Relaxed surfaces of SeSc2C (P63/mmc)

Miller indices refer to the conventional cell with roughly a = 3.5 Å, c = 24.6 Å. A slab's termination, or an adsorbate's site, needn't be the most stable one. Unless it was free, the lattice is the bulk crystal's, which may come from another functional.

A (0001) slab (8 C, 16 Sc and 8 Se atoms), relaxed in RPBE:
32
Lattice="3.5371 0 0 0 6.1265 0 0 0 39.7729" pbc="T T F"
Se 0 6.001 7.53
Sc 1.769 0.888 9.295
Sc 0 4.181 9.433
C 0 2.066 10.505
C 1.769 5.083 10.595
Sc 0 0.014 11.819
Sc 1.769 3.034 11.754
Se 1.769 1.024 13.667
Se 0 4.081 13.664
Sc 1.769 3.069 15.57
Sc 0 6.119 15.576
C 0 2.042 16.777
C 1.769 5.105 16.778
Sc 1.769 1.023 18.003
Sc 0 4.081 18.007
Se 0 0 19.886
Se 1.769 3.063 19.887
Sc 0 2.041 21.77
Sc 1.769 5.108 21.766
C 1.769 1.021 22.996
C 0 4.084 22.995
Sc 1.769 3.071 24.197
Sc 0 6.121 24.203
Se 0 2.039 26.106
Se 1.769 5.109 26.109
Sc 0 0.029 28.019
Sc 1.769 3.049 27.954
C 0 4.107 29.178
C 1.769 0.997 29.268
Sc 1.769 5.009 30.34
Sc 0 2.175 30.478
Se 1.769 3.189 32.243

A (0001) slab with N added as an adsorbate (16 C, 1 N, 32 Sc and 16 Se atoms), relaxed in RPBE with the first 54 atoms held:
65
Lattice="3.5371 6.1265 0 -3.5371 6.1265 0 0 0 39.7729" pbc="T T F"
Se 0 6.001 6.28
Se 0 12.127 6.28
Sc -1.769 7.015 8.045
Sc 1.769 7.015 8.045
Sc 0 4.181 8.183
Sc 0 10.307 8.183
C 0 2.066 9.255
C -1.769 5.083 9.345
C 1.769 5.083 9.345
C 0 8.193 9.255
Sc -1.769 9.16 10.504
Sc 1.769 9.16 10.504
Sc 0 0.014 10.569
Sc 0 6.141 10.569
Se 0 4.081 12.414
Se -1.769 7.15 12.417
Se 1.769 7.15 12.417
Se 0 10.207 12.414
Sc -1.769 3.069 14.32
Sc 1.769 3.069 14.32
Sc 0 6.119 14.326
Sc 0 12.246 14.326
C 0 2.042 15.527
C -1.769 5.105 15.528
C 1.769 5.105 15.528
C 0 8.168 15.527
Sc 0 4.081 16.757
Sc -1.769 7.149 16.753
Sc 1.769 7.149 16.753
Sc 0 10.208 16.757
Se 0 0 18.636
Se -1.769 3.063 18.637
Se 1.769 3.063 18.637
Se 0 6.127 18.636
Sc 0 2.041 20.52
Sc -1.769 5.108 20.516
Sc 1.769 5.108 20.516
Sc 0 8.167 20.52
C 0 4.084 21.745
C -1.769 7.148 21.746
C 1.769 7.148 21.746
C 0 10.211 21.745
Sc -1.769 3.071 22.947
Sc 1.769 3.071 22.947
Sc 0 6.121 22.953
Sc 0 12.247 22.953
Se 0 2.039 24.856
Se -1.769 5.109 24.859
Se 1.769 5.109 24.859
Se 0 8.166 24.856
Sc -1.769 9.176 26.704
Sc 1.769 9.176 26.704
Sc 0 0.029 26.769
Sc 0 6.156 26.769
C -0.022 4.124 27.941
C -1.769 7.312 27.918
C 0.022 10.251 27.941
C 1.769 7.131 27.966
Sc 1.769 5.044 29.066
N -1.769 6.858 29.216
Sc 0.02 2.135 29.296
Sc -1.769 4.772 29.282
Sc -0.02 8.261 29.296
Se 1.769 3.443 31.058
Se 1.769 8.982 31.152

A (0001) slab (16 C, 32 Sc and 16 Se atoms), relaxed in RPBE with the first 54 atoms held:
64
Lattice="3.5371 6.1265 0 -3.5371 6.1265 0 0 0 39.7729" pbc="T T F"
Se 0 6.001 6.28
Se 0 12.127 6.28
Sc -1.769 7.015 8.045
Sc 1.769 7.015 8.045
Sc 0 4.181 8.183
Sc 0 10.307 8.183
C 0 2.066 9.255
C -1.769 5.083 9.345
C 1.769 5.083 9.345
C 0 8.193 9.255
Sc -1.769 9.16 10.504
Sc 1.769 9.16 10.504
Sc 0 0.014 10.569
Sc 0 6.141 10.569
Se 0 4.081 12.414
Se -1.769 7.15 12.417
Se 1.769 7.15 12.417
Se 0 10.207 12.414
Sc -1.769 3.069 14.32
Sc 1.769 3.069 14.32
Sc 0 6.119 14.326
Sc 0 12.246 14.326
C 0 2.042 15.527
C -1.769 5.105 15.528
C 1.769 5.105 15.528
C 0 8.168 15.527
Sc 0 4.081 16.757
Sc -1.769 7.149 16.753
Sc 1.769 7.149 16.753
Sc 0 10.208 16.757
Se 0 0 18.636
Se -1.769 3.063 18.637
Se 1.769 3.063 18.637
Se 0 6.127 18.636
Sc 0 2.041 20.52
Sc -1.769 5.108 20.516
Sc 1.769 5.108 20.516
Sc 0 8.167 20.52
C 0 4.084 21.745
C -1.769 7.148 21.746
C 1.769 7.148 21.746
C 0 10.211 21.745
Sc -1.769 3.071 22.947
Sc 1.769 3.071 22.947
Sc 0 6.121 22.953
Sc 0 12.247 22.953
Se 0 2.039 24.856
Se -1.769 5.109 24.859
Se 1.769 5.109 24.859
Se 0 8.166 24.856
Sc -1.769 9.176 26.704
Sc 1.769 9.176 26.704
Sc 0 0.029 26.769
Sc 0 6.156 26.769
C 0.001 4.108 27.932
C -0.001 10.234 27.932
C -1.769 7.125 28.021
C 1.769 7.126 28.021
Sc -1.769 5.01 29.089
Sc 1.769 5.008 29.091
Sc -0.001 2.174 29.227
Sc 0.001 8.301 29.227
Se -1.769 3.191 30.998
Se 1.769 3.188 31

A (10-14) slab (12 C, 24 Sc and 12 Se atoms), relaxed in RPBE:
48
Lattice="3.5371 0 0 0 27.7272 0 0 0 24.2165" pbc="T T F"
Sc 0 18.256 7.895
Se 0 15.701 8.24
Sc 0 24.752 8.566
Sc 1.769 13.575 8.894
Se 0 8.501 9.013
C 1.769 18.779 9.046
Se 0 22.28 9.067
C 0 12.197 9.266
Sc 1.769 10.6 9.474
Sc 1.769 6.36 9.579
C 1.769 25.363 9.717
Se 0 1.255 9.927
C 0 4.937 9.958
Sc 1.769 3.333 10.156
Sc 1.769 16.963 10.392
Sc 0 19.653 10.472
Sc 1.769 23.491 10.984
Sc 0 26.289 11.057
Se 1.769 14.457 11.419
Sc 0 12.26 11.535
C 1.769 10.72 11.736
C 0 17.702 11.755
Sc 0 9.184 12.022
Se 1.769 7.095 12.108
Se 1.769 20.959 12.108
Sc 0 5.006 12.195
C 1.769 3.47 12.48
C 0 24.215 12.462
Sc 0 1.93 12.682
Se 1.769 27.461 12.798
Sc 0 15.628 13.16
Sc 1.769 18.427 13.232
Sc 0 22.265 13.745
Sc 1.769 24.955 13.824
Sc 1.769 10.858 14.061
C 0 9.253 14.259
Se 0 12.935 14.29
C 1.769 16.555 14.5
Sc 1.769 7.83 14.638
Sc 1.769 3.59 14.743
C 0 1.993 14.95
Se 0 19.638 15.149
Se 0 5.689 15.204
C 1.769 23.139 15.17
Sc 1.769 0.616 15.323
Sc 0 17.165 15.65
Se 0 26.216 15.976
Sc 0 23.662 16.321

A (10-14) slab with N added as an adsorbate (24 C, 1 N, 48 Sc and 24 Se atoms), relaxed in RPBE with the first 64 atoms held:
97
Lattice="7.0742 0 0 0 27.7272 0 0 0 24.2165" pbc="T T F"
Sc 0 18.256 6.645
Sc 3.537 18.256 6.645
Se 0 15.701 6.99
Se 3.537 15.701 6.99
Sc 0 24.752 7.316
Sc 3.537 24.752 7.316
Sc 1.769 13.575 7.644
Sc 5.306 13.575 7.644
Se 0 8.501 7.763
Se 3.537 8.501 7.763
C 1.769 18.779 7.796
C 5.306 18.779 7.796
Se 0 22.28 7.817
Se 3.537 22.28 7.817
C 0 12.197 8.016
C 3.537 12.197 8.016
Sc 1.769 10.6 8.224
Sc 5.306 10.6 8.224
Sc 1.769 6.36 8.329
Sc 5.306 6.36 8.329
C 1.769 25.363 8.467
C 5.306 25.363 8.467
Se 0 1.255 8.677
Se 3.537 1.255 8.677
C 0 4.937 8.708
C 3.537 4.937 8.708
Sc 1.769 3.333 8.906
Sc 5.306 3.333 8.906
Sc 1.769 16.963 9.142
Sc 5.306 16.963 9.142
Sc 0 19.653 9.222
Sc 3.537 19.653 9.222
Sc 1.769 23.491 9.734
Sc 5.306 23.491 9.734
Sc 0 26.289 9.807
Sc 3.537 26.289 9.807
Se 1.769 14.457 10.169
Se 5.306 14.457 10.169
Sc 0 12.26 10.285
Sc 3.537 12.26 10.285
C 1.769 10.72 10.486
C 5.306 10.72 10.486
C 0 17.702 10.505
C 3.537 17.702 10.505
Sc 0 9.184 10.772
Sc 3.537 9.184 10.772
Sc 0 5.006 10.945
Sc 3.537 5.006 10.945
Se 1.769 7.095 10.858
Se 5.306 7.095 10.858
Se 1.769 20.959 10.858
Se 5.306 20.959 10.858
C 1.769 3.47 11.23
C 5.306 3.47 11.23
C 0 24.215 11.212
C 3.537 24.215 11.212
Sc 0 1.93 11.432
Sc 3.537 1.93 11.432
Se 1.769 27.461 11.548
Se 5.306 27.461 11.548
Sc 0 15.628 11.91
Sc 3.537 15.628 11.91
Sc 1.769 18.427 11.982
Sc 5.306 18.427 11.982
Sc 0.052 22.275 12.507
Sc 3.485 22.275 12.507
Sc 5.306 24.93 12.573
Sc 1.769 24.961 12.583
Sc 1.769 10.854 12.812
Sc 5.306 10.854 12.812
C 0 9.252 13.009
C 3.537 9.252 13.009
Se 0 12.932 13.043
Se 3.537 12.932 13.043
C 5.306 16.55 13.25
C 1.769 16.553 13.249
Sc 1.769 7.826 13.389
Sc 5.306 7.827 13.389
Sc 1.769 3.59 13.493
Sc 5.306 3.587 13.494
C 0 2.002 13.696
C 3.537 2.002 13.696
Se 0.001 19.632 13.881
Se 3.536 19.632 13.881
C 1.769 23.118 13.903
Se 0 5.693 13.955
Se 3.537 5.693 13.955
C 5.306 23.072 13.959
Sc 1.769 0.62 14.076
Sc 5.306 0.614 14.073
Sc 3.538 17.168 14.4
Sc 7.073 17.168 14.4
Se 0.003 26.249 14.729
Se 3.534 26.249 14.729
Sc 0.08 23.692 15.165
Sc 3.457 23.692 15.165
N 5.306 22.799 15.298

A (10-14) slab with N added as an adsorbate (24 C, 1 N, 48 Sc and 24 Se atoms), relaxed in RPBE with the first 64 atoms held:
97
Lattice="7.0742 0 0 0 27.7272 0 0 0 24.2165" pbc="T T F"
Sc 0 18.256 6.645
Sc 3.537 18.256 6.645
Se 0 15.701 6.99
Se 3.537 15.701 6.99
Sc 0 24.752 7.316
Sc 3.537 24.752 7.316
Sc 1.769 13.575 7.644
Sc 5.306 13.575 7.644
Se 0 8.501 7.763
Se 3.537 8.501 7.763
C 1.769 18.779 7.796
C 5.306 18.779 7.796
Se 0 22.28 7.817
Se 3.537 22.28 7.817
C 0 12.197 8.016
C 3.537 12.197 8.016
Sc 1.769 10.6 8.224
Sc 5.306 10.6 8.224
Sc 1.769 6.36 8.329
Sc 5.306 6.36 8.329
C 1.769 25.363 8.467
C 5.306 25.363 8.467
Se 0 1.255 8.677
Se 3.537 1.255 8.677
C 0 4.937 8.708
C 3.537 4.937 8.708
Sc 1.769 3.333 8.906
Sc 5.306 3.333 8.906
Sc 1.769 16.963 9.142
Sc 5.306 16.963 9.142
Sc 0 19.653 9.222
Sc 3.537 19.653 9.222
Sc 1.769 23.491 9.734
Sc 5.306 23.491 9.734
Sc 0 26.289 9.807
Sc 3.537 26.289 9.807
Se 1.769 14.457 10.169
Se 5.306 14.457 10.169
Sc 0 12.26 10.285
Sc 3.537 12.26 10.285
C 1.769 10.72 10.486
C 5.306 10.72 10.486
C 0 17.702 10.505
C 3.537 17.702 10.505
Sc 0 9.184 10.772
Sc 3.537 9.184 10.772
Sc 0 5.006 10.945
Sc 3.537 5.006 10.945
Se 1.769 7.095 10.858
Se 5.306 7.095 10.858
Se 1.769 20.959 10.858
Se 5.306 20.959 10.858
C 1.769 3.47 11.23
C 5.306 3.47 11.23
C 0 24.215 11.212
C 3.537 24.215 11.212
Sc 0 1.93 11.432
Sc 3.537 1.93 11.432
Se 1.769 27.461 11.548
Se 5.306 27.461 11.548
Sc 0 15.628 11.91
Sc 3.537 15.628 11.91
Sc 1.769 18.427 11.982
Sc 5.306 18.427 11.982
Sc 0 22.257 12.494
Sc 3.537 22.257 12.494
Sc 1.769 24.946 12.571
Sc 5.307 24.945 12.571
Sc 1.792 10.869 12.793
Sc 5.1 11.017 12.776
C 3.578 9.208 13.014
Se 7.041 12.927 13.001
Se 3.407 12.993 13.087
C 5.302 16.548 13.248
C 1.765 16.555 13.25
C 6.66 9.689 13.262
Sc 2.104 7.582 13.407
Sc 5.26 7.797 13.417
N 0.567 8.905 13.366
Sc 5.345 3.542 13.498
Sc 1.773 3.557 13.499
C 0.018 1.987 13.701
C 3.552 1.982 13.701
Se 0.055 5.665 13.909
Se 3.537 19.639 13.898
Se 7.073 19.638 13.898
C 1.77 23.136 13.921
C 5.307 23.136 13.921
Sc 1.784 0.59 14.072
Sc 5.312 0.585 14.071
Se 3.679 5.618 14.166
Sc 3.534 17.167 14.399
Sc 7.072 17.166 14.399
Se 0.009 26.215 14.732
Se 3.545 26.214 14.736
Sc 0.002 23.653 15.071
Sc 3.539 23.652 15.072
